Relaxed point defects in MgGa3SnP5 (P1)

Each is one defect in a periodic cell, named by the atoms that it adds and removes. Nearby atoms may have rearranged, and its site needn't be the most stable one. Unless it was free, the lattice is the bulk crystal's, which may come from another functional.

One P vacancy (Ga15Mg5P24Sn5, charge +3), relaxed in r2SCAN:
49
Lattice="8.0179 6.7532 -0.0234 -3.4493 2.8749 9.4808 3.4409 -8.7021 4.7582" pbc="T T T"
Mg 6.01 3.759 0.932
Ga 3.468 0.023 2.03
P 1.165 -0.255 2.257
Ga 1.109 -2.599 2.876
P 6.926 3.329 3.163
P 3.471 -6.332 3.935
Ga 0.073 1.116 3.903
Ga 6.946 1.067 3.871
P 5.825 7.222 3.884
P 4.668 0.389 3.957
Sn 4.551 -1.982 4.816
Sn 5.789 4.885 4.764
P 2.16 -2.649 4.988
P 9.077 -2.628 4.958
P 3.418 4.085 5.04
Mg 2.246 -5.028 5.704
Mg 3.383 1.665 5.717
P 1.044 0.908 6
P 7.929 0.915 5.979
Ga 1.107 -1.335 6.647
Ga 8.066 -1.31 6.626
Ga 2.277 5.439 6.635
P 5.815 -2.09 7.01
P 6.921 4.586 6.998
Ga -0.081 2.234 7.562
Ga 6.873 2.272 7.581
P 3.571 -5.353 7.826
P -2.234 1.396 7.843
P 4.686 1.447 7.844
Ga 5.518 -4.137 8.026
P 2.364 -1.502 8.645
Ga 4.6 -0.767 8.634
P 3.491 5.223 8.64
Ga 5.761 5.917 8.601
Sn 2.275 -3.872 9.424
Sn -3.409 2.862 9.461
Sn 3.491 2.877 9.494
P 1.074 2.18 9.637
P 7.926 2.145 9.688
Mg 1.104 -0.25 10.413
Mg 7.982 -0.249 10.418
P -1.254 -1.023 10.736
P 5.628 -1.039 10.716
Ga 6.844 3.476 11.312
P 3.504 -4.163 11.662
P 4.642 2.638 11.724
Ga 4.613 0.329 12.314
P 2.396 -0.469 12.618
Ga 2.099 -2.726 12.802

One P vacancy (Ga15Mg5P24Sn5, charge -3), loosely relaxed in r2SCAN:
49
Lattice="8.0179 6.7532 -0.0234 -3.4493 2.8749 9.4808 3.4409 -8.7021 4.7582" pbc="T T T"
Sn 7.748 6.482 0.075
Mg 5.635 4.389 0.734
P 3.439 2.976 1.21
Ga 3.475 0.691 1.889
P 1.281 -0.172 2.241
Ga 1.146 -2.493 2.859
P 6.917 3.448 2.973
Ga 6.974 1.152 3.826
P 4.698 0.441 3.91
Ga 0.052 1.081 3.876
P 5.789 7.216 3.916
P 3.469 -6.514 3.983
Sn 4.605 -1.963 4.732
Sn 5.769 4.855 4.72
P 3.362 4.109 4.948
P 2.197 -2.706 4.98
Mg 2.25 -5.137 5.7
Mg 3.443 1.706 5.682
P 7.934 0.767 5.957
P 1.096 0.893 5.985
Ga 8.144 -1.707 6.384
Ga 1.109 -1.375 6.619
Ga 2.288 5.46 6.594
P 5.735 -2.134 6.986
P 6.908 4.524 6.976
Ga 5.704 -4.442 7.588
Ga 6.893 2.165 7.564
Ga 0.021 2.252 7.6
P 3.528 -5.345 7.883
P -2.145 1.428 7.885
P 4.641 1.473 7.877
Ga 4.561 -0.822 8.584
Ga 5.753 5.941 8.569
P 2.287 -1.506 8.672
P 3.431 5.423 8.698
Sn 2.298 -3.88 9.514
Sn 3.474 2.986 9.557
P 7.927 2.125 9.713
P 1.082 2.196 9.726
Mg 7.979 -0.292 10.493
Mg 1.064 -0.224 10.467
P -1.28 -1.071 10.74
P 5.574 -1.017 10.666
Ga 6.842 3.423 11.414
P 3.493 -4.119 11.749
P 4.647 2.531 11.794
P 2.332 -0.578 12.584
Ga 4.733 0.14 12.668
Ga 2.247 -2.812 13.396

One P vacancy (Ga15Mg5P24Sn5, charge +1), loosely relaxed in r2SCAN:
49
Lattice="8.0179 6.7532 -0.0234 -3.4493 2.8749 9.4808 3.4409 -8.7021 4.7582" pbc="T T T"
Mg 5.718 3.605 0.931
P 3.326 2.903 1.229
Ga 3.16 0.646 1.497
P 1.14 -0.245 2.26
Ga 1.19 -2.572 2.908
P 6.961 3.35 3.115
P 3.486 -6.318 3.943
Ga 0.004 1.125 3.887
Ga 7.313 1.187 3.884
P 5.777 7.154 3.908
Sn 4.608 -1.508 4.72
Sn 5.731 4.803 4.767
P 3.35 4.008 4.933
P 9.073 -2.692 4.969
P 2.279 -2.61 4.983
Mg 2.298 -5.001 5.73
Mg 3.418 1.58 5.68
P 1.035 0.882 5.982
P 7.939 0.873 6.048
Ga 1.136 -1.376 6.63
Ga 7.989 -1.422 6.644
Ga 2.267 5.36 6.586
P 5.749 -2.167 6.971
P 6.926 4.571 6.988
Ga 5.675 -4.461 7.611
Ga -0.024 2.271 7.578
Ga 6.851 2.277 7.627
P 3.505 -5.338 7.898
P -2.205 1.412 7.862
P 4.672 1.395 7.852
Ga 4.627 -0.866 8.619
P 3.496 5.242 8.616
Ga 5.764 5.918 8.599
P 2.345 -1.507 8.679
Sn 2.291 -3.867 9.519
Sn 3.449 2.898 9.462
P 1.058 2.124 9.715
P 7.924 2.125 9.72
Mg 7.969 -0.28 10.449
Mg 1.114 -0.283 10.498
P 5.62 -1.074 10.729
P -1.26 -1.043 10.736
Ga 6.87 3.465 11.349
P 4.633 2.587 11.707
P 3.468 -4.099 11.758
Ga 4.536 0.253 12.347
P 2.318 -0.401 12.688
Ga 2.278 -2.691 13.331
Sn 7.996 0.932 14.192

One P vacancy (Ga15Mg5P24Sn5, charge -1), relaxed in r2SCAN:
49
Lattice="8.0179 6.7532 -0.0234 -3.4493 2.8749 9.4808 3.4409 -8.7021 4.7582" pbc="T T T"
Mg 5.786 4.049 0.828
P 3.449 2.961 1.221
Ga 3.493 0.664 1.869
P 1.291 -0.208 2.165
Ga 1.172 -2.505 2.852
P 6.95 3.442 3.027
Ga 0.032 1.056 3.768
Ga 6.925 1.195 3.826
P 4.672 0.456 3.924
P 3.489 -6.557 3.986
Sn 5.755 4.872 4.7
Sn 4.522 -1.919 4.813
P 2.164 -2.716 4.99
P 3.354 4.14 4.987
Mg 2.283 -5.15 5.684
Mg 3.415 1.716 5.703
P 1.06 0.891 5.91
P 7.92 0.871 5.922
Ga 7.902 -1.519 6.178
Ga 1.136 -1.348 6.62
Ga 2.277 5.46 6.658
P 6.936 4.548 6.95
P 5.721 -2.141 7.055
Ga 5.725 -4.47 7.621
Ga 0.031 2.246 7.564
Ga 6.884 2.215 7.577
P -2.122 1.381 7.792
P 3.541 -5.351 7.867
P 4.662 1.442 7.903
P 9.183 -1.548 8.388
Ga 5.81 5.916 8.559
P 2.332 -1.507 8.694
P 3.508 5.309 8.691
Ga 4.598 -0.782 8.757
Sn 2.318 -3.889 9.513
Sn 4.379 9.282 9.482
Sn 3.472 2.927 9.552
P 7.942 2.115 9.697
P 1.085 2.173 9.701
Mg 8.007 -0.329 10.365
Mg 1.091 -0.227 10.478
P -1.252 -1.075 10.74
P 5.6 -0.936 10.956
Ga 6.899 3.422 11.409
P 3.494 -4.113 11.763
P 4.652 2.635 11.804
P 2.282 -0.542 12.676
Ga 4.461 0.415 12.797
Ga 2.252 -2.826 13.415

One P vacancy (Ga15Mg5P24Sn5, charge +2, atomic moments summing to 0.3 μB), relaxed in r2SCAN:
49
Lattice="8.0179 6.7532 -0.0234 -3.4493 2.8749 9.4808 3.4409 -8.7021 4.7582" pbc="T T T"
Mg 5.65 3.624 0.954
Ga 3.471 0.284 1.939
P 1.193 -0.232 2.24
Ga 1.119 -2.576 2.851
P 6.918 3.361 3.096
P 3.494 -6.354 3.948
P 4.672 0.432 3.924
Ga 0.069 1.11 3.884
Ga 6.946 1.114 3.858
P 5.818 7.214 3.881
Sn 5.785 4.865 4.75
Sn 4.556 -1.946 4.772
P 2.165 -2.652 4.973
P 9.058 -2.685 4.971
P 3.404 4.097 5.026
Mg 2.261 -5.039 5.7
Mg 3.395 1.677 5.708
P 1.05 0.902 5.988
P 7.934 0.917 5.968
Ga 1.112 -1.343 6.642
Ga 8.051 -1.321 6.611
Ga 2.281 5.439 6.638
P 5.803 -2.104 6.984
P 6.915 4.585 6.995
Ga -0.035 2.238 7.577
Ga 6.883 2.268 7.583
P 3.556 -5.355 7.839
P 4.692 1.441 7.843
Ga 5.586 -4.237 7.899
P -2.209 1.408 7.853
P 2.365 -1.509 8.65
Ga 4.608 -0.787 8.628
Ga 5.751 5.927 8.608
P 3.471 5.26 8.672
Sn 2.303 -3.872 9.461
Sn 3.491 2.889 9.48
Sn 4.582 9.593 9.456
P 1.093 2.143 9.657
P 7.941 2.147 9.693
Mg 1.114 -0.271 10.442
Mg 7.994 -0.25 10.428
P -1.245 -1.03 10.733
P 5.633 -1.033 10.717
Ga 6.861 3.47 11.33
P 3.511 -4.154 11.701
P 4.643 2.645 11.725
Ga 4.604 0.332 12.325
P 2.399 -0.494 12.627
Ga 2.213 -2.761 13.061

One P vacancy (Ga15Mg5P24Sn5, charge -2, atomic moments summing to 0.5 μB), loosely relaxed in r2SCAN:
49
Lattice="8.0179 6.7532 -0.0234 -3.4493 2.8749 9.4808 3.4409 -8.7021 4.7582" pbc="T T T"
Sn 7.82 6.446 0.041
Mg 5.703 4.273 0.769
P 3.453 2.978 1.217
Ga 3.486 0.687 1.876
P 1.29 -0.189 2.214
Ga 1.156 -2.502 2.852
P 6.924 3.452 2.983
Ga 0.051 1.077 3.83
Ga 6.941 1.18 3.818
P 5.779 7.179 3.774
P 4.679 0.449 3.914
P 3.477 -6.532 3.986
Sn 5.758 4.854 4.709
Sn 4.563 -1.939 4.772
P 2.18 -2.708 4.981
P 3.354 4.12 4.975
Mg 2.26 -5.139 5.693
Mg 3.427 1.708 5.695
P 7.921 0.817 5.932
P 1.075 0.89 5.957
Ga 8.021 -1.622 6.28
Ga 1.126 -1.364 6.624
Ga 2.285 5.452 6.638
P 5.719 -2.14 7.023
P 6.925 4.532 6.957
Ga 5.715 -4.457 7.607
Ga 6.889 2.188 7.569
Ga 0.023 2.252 7.588
P -2.131 1.389 7.83
P 3.533 -5.342 7.874
P 4.651 1.457 7.888
Ga 5.78 5.915 8.563
P 2.313 -1.507 8.684
Ga 4.584 -0.804 8.675
P 3.466 5.368 8.713
Sn 2.306 -3.884 9.514
Sn 3.475 2.952 9.554
P 7.934 2.122 9.706
P 1.086 2.188 9.716
Mg 8.001 -0.313 10.419
Mg 1.078 -0.223 10.469
P -1.263 -1.074 10.739
P 5.594 -0.988 10.807
Ga 6.865 3.423 11.412
P 3.491 -4.115 11.757
P 4.644 2.582 11.802
P 2.301 -0.563 12.631
Ga 4.591 0.262 12.719
Ga 2.251 -2.821 13.411

One Mg vacancy (Ga15Mg4P25Sn5, charge -2), relaxed in r2SCAN:
49
Lattice="8.0179 6.7532 -0.0234 -3.4493 2.8749 9.4808 3.4409 -8.7021 4.7582" pbc="T T T"
P 3.523 2.921 1.221
Ga 3.413 0.677 1.849
P 1.199 -0.243 2.238
Ga 1.054 -2.582 2.859
P 6.864 3.363 2.914
Ga 6.922 1.188 3.834
P 3.512 -6.343 3.929
P 4.648 0.443 3.895
Ga 0.023 1.092 3.853
P 5.772 7.164 3.888
Sn 5.781 4.76 4.665
Sn 11.388 -1.966 4.763
Sn 4.603 -1.919 4.756
P 9.08 -2.896 5.032
P 2.2 -2.666 4.954
P 3.361 4.107 4.957
Mg 2.259 -5.072 5.71
Mg 3.407 1.702 5.694
P 1.034 0.907 5.986
P 7.917 0.886 5.963
Ga 8.047 -1.409 6.55
Ga 1.114 -1.364 6.616
Ga 2.333 5.411 6.674
P 5.793 -2.185 6.997
P 6.901 4.581 6.971
Ga 5.765 -4.54 7.567
Ga -0.024 2.275 7.618
Ga 6.863 2.253 7.581
P 3.536 -5.342 7.876
P -2.218 1.424 7.883
P 4.656 1.434 7.876
Ga 4.621 -0.833 8.613
Ga 5.665 5.899 8.594
P 2.342 -1.517 8.661
P 3.381 5.381 8.796
Sn 2.319 -3.885 9.525
Sn 3.45 2.984 9.486
P 7.929 2.14 9.703
P 1.064 2.17 9.718
Mg 7.98 -0.274 10.447
Mg 1.102 -0.236 10.458
P -1.259 -1.028 10.718
P 5.608 -1.037 10.738
Ga 6.847 3.472 11.357
P 4.621 2.635 11.735
P 3.506 -4.102 11.766
Ga 4.599 0.311 12.422
P 2.373 -0.527 12.614
Ga 2.35 -2.777 13.446

One Mg vacancy (Ga15Mg4P25Sn5, charge -1, atomic moments summing to 0.5 μB), loosely relaxed in r2SCAN:
49
Lattice="8.0179 6.7532 -0.0234 -3.4493 2.8749 9.4808 3.4409 -8.7021 4.7582" pbc="T T T"
P 3.329 2.842 1.262
Ga 3.453 0.575 1.885
P 1.189 -0.234 2.23
Ga 1.048 -2.575 2.83
P 6.826 3.362 2.923
Ga 6.934 1.182 3.834
P 3.536 -6.348 3.945
P 4.668 0.422 3.927
Ga 0.025 1.095 3.859
P 5.774 7.171 3.882
Sn 5.782 4.779 4.682
Sn 11.383 -1.979 4.751
Sn 4.583 -1.944 4.759
P 2.167 -2.671 4.941
P 9.067 -2.892 5.033
P 3.373 4.107 4.99
Mg 2.261 -5.067 5.698
Mg 3.41 1.695 5.706
P 1.037 0.903 5.983
P 7.924 0.897 5.964
Ga 8.055 -1.394 6.541
Ga 1.104 -1.363 6.613
Ga 2.344 5.426 6.685
P 5.796 -2.159 6.991
P 6.894 4.587 6.983
Ga 5.747 -4.467 7.644
Ga -0.019 2.265 7.613
Ga 6.869 2.261 7.58
P 3.54 -5.347 7.862
P -2.216 1.423 7.882
P 4.669 1.435 7.877
P 2.348 -1.516 8.648
Ga 4.623 -0.823 8.615
Ga 5.66 5.908 8.596
P 3.37 5.382 8.817
Sn 2.324 -3.875 9.514
Sn 3.473 2.983 9.483
P 7.938 2.144 9.7
P 1.087 2.151 9.705
Mg 7.984 -0.269 10.443
Mg 1.105 -0.248 10.443
P -1.262 -1.027 10.719
P 5.613 -1.033 10.737
Ga 6.864 3.477 11.356
P 3.53 -4.119 11.744
P 4.636 2.642 11.738
Ga 4.621 0.326 12.411
P 2.388 -0.499 12.599
Ga 2.367 -2.754 13.339

One Ga vacancy (Ga14Mg5P25Sn5, charge -3), relaxed in r2SCAN:
49
Lattice="8.0179 6.7532 -0.0234 -3.4493 2.8749 9.4808 3.4409 -8.7021 4.7582" pbc="T T T"
Sn 0.004 0.01 0.036
Mg 5.526 3.615 1.009
P 3.177 2.874 1.308
Ga 3.441 0.65 1.774
P 1.214 -0.238 2.263
Ga 1.111 -2.543 2.901
P 6.922 3.4 3.137
Ga 0.007 1.201 3.829
P 3.497 -6.33 3.921
P 4.609 0.454 3.864
Ga 6.872 1.143 3.867
P 5.784 7.178 3.894
P 3.263 4.184 4.779
Sn 5.631 4.822 4.808
Sn 4.657 -1.872 4.852
P 2.239 -2.661 4.986
P 9.053 -2.658 4.997
Mg 3.387 1.841 5.618
Mg 2.37 -5.066 5.823
P 1.052 0.913 5.956
P 7.963 0.955 5.96
Ga 1.17 -1.331 6.641
Ga 7.915 -1.313 6.648
Ga 2.339 5.357 6.564
P 5.796 -2.277 7.041
P 6.962 4.604 6.997
Ga 0.007 2.282 7.571
Ga 6.86 2.275 7.591
P 4.648 1.446 7.821
P 3.784 -5.306 7.87
P -2.206 1.422 7.871
Ga 4.664 -0.851 8.544
Ga 5.746 5.912 8.606
P 2.377 -1.545 8.68
P 3.455 5.295 8.702
Sn 2.361 -3.988 9.397
Sn 3.448 2.902 9.471
P 1.072 2.089 9.682
P 7.919 2.146 9.704
Mg 7.968 -0.264 10.431
Mg 1.128 -0.301 10.471
P 5.603 -1.04 10.73
P -1.264 -1.033 10.755
Ga 6.838 3.445 11.354
P 3.499 -4.109 11.694
P 4.6 2.642 11.737
Ga 4.544 0.302 12.354
P 2.351 -0.53 12.652
Ga 2.381 -2.831 13.396

One Ga vacancy (Ga14Mg5P25Sn5, charge -2, atomic moments summing to 0.5 μB), loosely relaxed in r2SCAN:
49
Lattice="8.0179 6.7532 -0.0234 -3.4493 2.8749 9.4808 3.4409 -8.7021 4.7582" pbc="T T T"
Sn 8.007 6.757 0.001
Mg 5.49 3.658 1.046
P 3.117 2.851 1.319
Ga 3.429 0.62 1.807
P 1.207 -0.265 2.247
Ga 1.119 -2.561 2.894
P 6.917 3.406 3.13
P 3.498 -6.345 3.893
P 4.629 0.457 3.877
Ga 0.027 1.103 3.854
Ga 6.891 1.149 3.86
P 5.771 7.175 3.884
Sn 4.656 -1.874 4.845
Sn 5.613 4.816 4.791
P 3.243 4.162 4.873
P 2.239 -2.65 4.987
P 9.04 -2.646 4.991
Mg 2.355 -5.053 5.732
Mg 3.409 1.807 5.652
P 1.066 0.897 5.969
P 7.971 0.961 5.956
Ga 1.148 -1.349 6.644
Ga 7.915 -1.298 6.632
Ga 2.333 5.387 6.615
P 5.797 -2.247 7.04
P 6.92 4.621 6.994
Ga 0.013 2.267 7.582
Ga 6.881 2.296 7.573
P 3.721 -5.41 7.81
P 4.678 1.461 7.839
P -2.205 1.431 7.869
Ga 4.683 -0.823 8.554
Ga 5.723 5.932 8.619
P 2.398 -1.544 8.66
P 3.424 5.332 8.745
Sn 2.428 -3.959 9.411
Sn 3.45 2.924 9.473
P 1.075 2.105 9.691
P 7.984 2.149 9.665
Mg 7.975 -0.252 10.43
Mg 1.137 -0.298 10.458
P -1.254 -1.035 10.747
P 5.615 -1.036 10.735
Ga 6.858 3.443 11.32
P 3.512 -4.115 11.722
P 4.615 2.651 11.724
Ga 4.545 0.314 12.344
P 2.352 -0.525 12.648
Ga 2.349 -2.821 13.386

One Sn vacancy (Ga15Mg5P25Sn4, charge -4), relaxed in r2SCAN:
49
Lattice="8.0179 6.7532 -0.0234 -3.4493 2.8749 9.4808 3.4409 -8.7021 4.7582" pbc="T T T"
Mg 5.689 3.796 0.894
P 3.351 2.847 1.2
Ga 3.291 0.572 1.908
P 1.091 -0.206 2.07
Ga 1.183 -2.415 2.835
P 6.989 3.38 3.077
Ga 0.105 0.995 3.813
P 3.522 -6.623 3.945
P 4.658 0.437 3.91
Ga 6.941 1.118 3.852
P 5.767 7.222 3.902
Sn 5.768 4.849 4.713
Sn 4.589 -1.943 4.754
P 9.311 -2.546 4.934
P 3.355 4.097 4.948
P 2.211 -2.74 4.989
Mg 2.346 -5.224 5.603
Mg 3.404 1.684 5.706
P 1.048 0.91 5.998
P 7.94 0.876 5.976
Ga 8.061 -1.449 6.518
Ga 1.14 -1.36 6.599
Ga 2.253 5.419 6.61
P 5.772 -2.174 7.01
P 6.924 4.57 6.974
Ga 5.711 -4.52 7.577
Ga -0.159 2.195 7.615
Ga 6.9 2.248 7.583
P 3.525 -5.387 7.871
P 4.673 1.436 7.885
P -2.328 1.573 8.078
Ga 5.775 6.076 8.527
Ga 4.605 -0.839 8.634
P 3.499 5.273 8.633
P 2.324 -1.525 8.676
Sn 2.31 -3.913 9.516
Sn 3.432 2.923 9.531
P 7.917 2.15 9.712
P 1.031 2.19 9.71
Mg 1.062 -0.216 10.45
Mg 8.051 -0.251 10.593
P -1.291 -1.013 10.706
P 5.619 -1.007 10.751
Ga 6.952 3.53 11.47
P 4.676 2.648 11.73
P 3.484 -4.133 11.763
Ga 4.59 0.317 12.499
P 2.359 -0.512 12.585
Ga 2.152 -2.785 13.357

One Sn vacancy (Ga15Mg5P25Sn4, charge -3, atomic moments summing to 0.5 μB), relaxed in r2SCAN:
49
Lattice="8.0179 6.7532 -0.0234 -3.4493 2.8749 9.4808 3.4409 -8.7021 4.7582" pbc="T T T"
Mg 5.712 3.816 0.899
P 3.367 2.837 1.21
Ga 3.312 0.558 1.898
P 1.109 -0.237 2.071
Ga 1.171 -2.441 2.852
P 6.979 3.384 3.089
Ga 0.095 0.994 3.797
P 3.478 -6.556 3.924
P 4.654 0.421 3.905
Ga 6.923 1.12 3.854
P 5.767 7.223 3.91
Sn 5.76 4.853 4.724
Sn 4.584 -1.952 4.76
P 9.293 -2.494 4.936
P 3.354 4.097 4.949
P 2.206 -2.748 4.991
Mg 2.3 -5.216 5.659
Mg 3.412 1.683 5.698
P 1.063 0.891 5.971
P 7.907 0.896 5.986
Ga 8.036 -1.413 6.547
Ga 1.144 -1.369 6.606
Ga 2.268 5.427 6.608
P 5.771 -2.177 7.011
P 6.917 4.597 6.986
Ga 5.715 -4.522 7.581
Ga -0.083 2.193 7.595
Ga 6.877 2.271 7.59
P 3.533 -5.391 7.875
P 4.668 1.44 7.883
P -2.269 1.589 8.041
Ga 4.611 -0.831 8.634
P 3.5 5.289 8.638
Ga 5.773 6.078 8.558
P 2.333 -1.518 8.676
Sn 2.32 -3.905 9.504
Sn 3.436 2.931 9.517
P 7.931 2.141 9.696
P 1.051 2.18 9.71
Mg 1.072 -0.225 10.455
Mg 8.023 -0.243 10.581
P -1.284 -1.021 10.73
P 5.609 -1.003 10.759
Ga 6.91 3.493 11.406
P 3.503 -4.148 11.744
P 4.646 2.641 11.726
Ga 4.569 0.316 12.491
P 2.338 -0.551 12.604
Ga 2.212 -2.847 13.358

One interstitial P atom (Ga15Mg5P26Sn5, charge +1), relaxed in r2SCAN:
51
Lattice="8.0179 6.7532 -0.0234 -3.4493 2.8749 9.4808 3.4409 -8.7021 4.7582" pbc="T T T"
Mg 5.702 3.654 0.948
P 3.329 2.922 1.253
Ga 3.432 0.686 1.953
P 1.255 -0.298 2.124
Ga 1.144 -2.586 2.836
P 6.966 3.355 3.088
Ga 0.033 1.004 3.661
P 5.783 7.115 3.774
P 3.562 -6.344 3.91
Ga 6.883 1.14 3.888
P 4.578 0.55 4.004
Sn 4.555 -1.845 4.746
Sn 5.714 4.792 4.697
P 2.217 -2.736 4.926
P 9.127 -2.684 4.883
P 3.301 4.151 4.962
Mg 2.269 -5.13 5.713
Mg 3.234 1.776 5.763
P 0.893 0.683 5.855
P 7.917 0.871 5.97
Ga 7.999 -1.401 6.526
P -0.877 1.827 6.463
Ga 1.085 -1.551 6.606
Ga 2.423 5.627 6.568
P 5.758 -2.162 6.948
P 6.878 4.465 6.934
Ga 5.681 -4.455 7.612
Ga 6.83 2.182 7.581
P 5.527 7.831 7.701
P 4.606 1.424 7.834
P 3.528 -5.379 7.879
Ga 0.284 3.032 7.938
Ga 4.553 -0.836 8.539
P 2.322 -1.576 8.609
Ga 5.775 5.703 8.633
P 3.486 5.243 8.66
Sn -3.371 2.838 9.379
Sn 2.312 -3.933 9.535
Sn 3.517 2.906 9.528
P 7.909 2.171 9.697
P 1.128 2.204 9.854
Mg 7.958 -0.248 10.224
Mg 1.111 -0.278 10.372
P 5.614 -0.887 10.611
P -1.218 -1.06 10.731
Ga 6.871 3.462 11.374
P 3.598 -3.62 11.756
P 4.636 2.691 11.768
Ga 4.579 0.371 12.295
P 2.346 -0.357 12.577
Ga 2.286 -2.542 13.424

One interstitial P atom (Ga15Mg5P26Sn5, charge +3), loosely relaxed in r2SCAN:
51
Lattice="8.0179 6.7532 -0.0234 -3.4493 2.8749 9.4808 3.4409 -8.7021 4.7582" pbc="T T T"
Mg 5.715 3.662 0.95
P 3.368 2.879 1.228
Ga 3.501 0.652 1.895
P 1.307 -0.325 2.034
Ga 1.146 -2.587 2.835
P 6.977 3.371 3.088
Ga 0.249 1.134 3.493
P 3.538 -6.234 3.879
Ga 6.889 1.143 3.868
P 4.613 0.495 3.967
P 5.948 7.154 3.954
Sn 4.59 -1.87 4.786
Sn 5.765 4.727 4.777
P 2.201 -2.606 4.94
P 9.108 -2.626 5.026
P 3.336 4.156 4.951
Mg 2.262 -5.007 5.665
P -1.233 1.702 5.683
Mg 3.336 1.778 5.705
P 0.786 0.85 5.979
P 7.931 0.979 5.968
Ga 1.07 -1.481 6.648
Ga 7.958 -1.232 6.584
Ga 2.285 5.421 6.63
P 5.79 -2.12 7.024
P 6.892 4.503 6.999
Ga 5.785 -4.438 7.577
Ga 6.793 2.201 7.59
P 3.585 -5.277 7.794
P -2.036 1.382 7.817
P 4.592 1.408 7.854
Ga 0.18 2.464 7.866
P 2.306 -1.562 8.649
Ga 4.539 -0.832 8.613
P 3.504 5.287 8.643
Ga 5.775 5.845 8.579
Sn 2.294 -3.944 9.499
Sn 3.541 2.933 9.529
P 7.888 2.135 9.694
P 1.203 2.141 9.865
Mg 7.623 -0.235 10.367
Mg 1.141 -0.3 10.474
P -1.233 -1.018 10.697
P 5.429 -1.055 10.782
Ga 6.852 3.493 11.337
P 3.503 -4.053 11.761
P 4.649 2.679 11.774
Ga 4.519 0.39 12.417
P 2.358 -0.455 12.656
Ga 2.352 -2.696 13.382
Sn -0.017 -5.703 14.122

One interstitial P atom (Ga15Mg5P26Sn5, charge -1), loosely relaxed in r2SCAN:
51
Lattice="8.0179 6.7532 -0.0234 -3.4493 2.8749 9.4808 3.4409 -8.7021 4.7582" pbc="T T T"
Sn 0.052 0.016 0.152
P 3.267 3.05 1.044
Mg 5.696 3.655 0.964
Ga 3.544 0.849 1.627
P 1.482 -0.189 2.389
Ga 1.276 -2.527 2.919
P 7.081 3.465 3.067
P 4.759 1.286 3.568
Ga 7.044 1.186 3.805
P 3.489 -6.361 3.868
Ga 0.107 1.093 3.914
P 5.837 7.185 3.886
P 3.481 -0.293 4.325
Sn 5.771 4.816 4.729
Sn 4.565 -2.318 4.919
P 9.082 -2.657 4.951
P 3.371 4.093 5.025
P 2.104 -2.942 5.089
Mg 2.23 -5.298 5.757
Mg 3.41 1.715 5.791
P 7.864 0.833 5.976
P 1.035 0.937 6.049
Ga 1.178 -1.364 6.602
Ga 8.004 -1.411 6.627
Ga 2.271 5.441 6.606
P 6.936 4.6 6.979
P 5.824 -2.248 7.102
Ga -0.097 2.277 7.581
Ga 6.898 2.277 7.572
Ga 5.761 -4.547 7.668
P 3.562 -5.372 7.882
P -2.267 1.448 7.899
P 4.719 1.425 7.873
Ga 4.634 -0.825 8.618
Ga 5.748 5.947 8.591
P 2.371 -1.486 8.657
P 3.482 5.261 8.651
Sn 2.337 -3.864 9.467
Sn 3.462 2.892 9.458
P 1.062 2.191 9.646
P 7.971 2.146 9.666
Mg 8.01 -0.252 10.433
Mg 1.064 -0.19 10.399
P -1.249 -1.045 10.719
P 5.636 -1.012 10.731
Ga 6.865 3.444 11.306
P 3.476 -4.113 11.71
P 4.642 2.634 11.691
Ga 4.578 0.333 12.34
P 2.361 -0.482 12.507
Ga 2.252 -2.715 13.201

One interstitial P atom (Ga15Mg5P26Sn5, charge -3), relaxed in r2SCAN:
51
Lattice="8.0179 6.7532 -0.0234 -3.4493 2.8749 9.4808 3.4409 -8.7021 4.7582" pbc="T T T"
Sn 0.038 0.056 0.381
Mg 5.535 3.711 0.904
P 3.171 2.945 1.096
Ga 3.602 0.811 1.85
Ga 1.102 -2.58 2.91
P 1.847 -0.338 2.96
P 6.944 3.5 2.972
P 4.784 1.315 3.74
Ga 7.058 1.246 3.796
P 3.41 -6.392 3.851
P 5.872 7.159 3.871
Ga 0.154 1.036 4.024
Sn 5.59 -1.407 4.484
P 3.134 -1.007 4.706
Sn 5.681 4.785 4.72
P 9.04 -2.613 4.893
P 3.315 3.953 5.028
P 1.928 -2.776 5.116
Mg 3.325 1.439 5.742
Mg 2.389 -5.133 5.751
P 7.99 0.936 5.97
P 0.93 0.908 6.222
Ga 7.988 -1.376 6.613
Ga 2.227 5.374 6.562
Ga 0.91 -1.413 6.721
P 5.784 -2.226 7.029
P 6.729 4.567 7.047
Ga 6.836 2.229 7.564
Ga 5.734 -4.499 7.664
Ga -0.191 2.277 7.708
P 3.567 -5.422 7.943
P 4.651 1.361 7.871
P -2.386 1.502 7.958
Ga 4.599 -0.915 8.577
Ga 5.604 5.995 8.612
P 2.293 -1.554 8.655
P 3.36 5.252 8.656
Sn 2.287 -3.919 9.503
Sn 3.418 2.874 9.46
P 7.903 2.11 9.67
P 1.016 2.181 9.744
Mg 1.021 -0.25 10.403
Mg 8.024 -0.296 10.422
P 5.661 -1.086 10.665
P -1.336 -1.041 10.707
Ga 6.81 3.446 11.301
P 4.611 2.603 11.686
P 3.425 -4.151 11.752
Ga 4.549 0.228 12.256
P 2.352 -0.587 12.426
Ga 2.161 -2.739 13.236
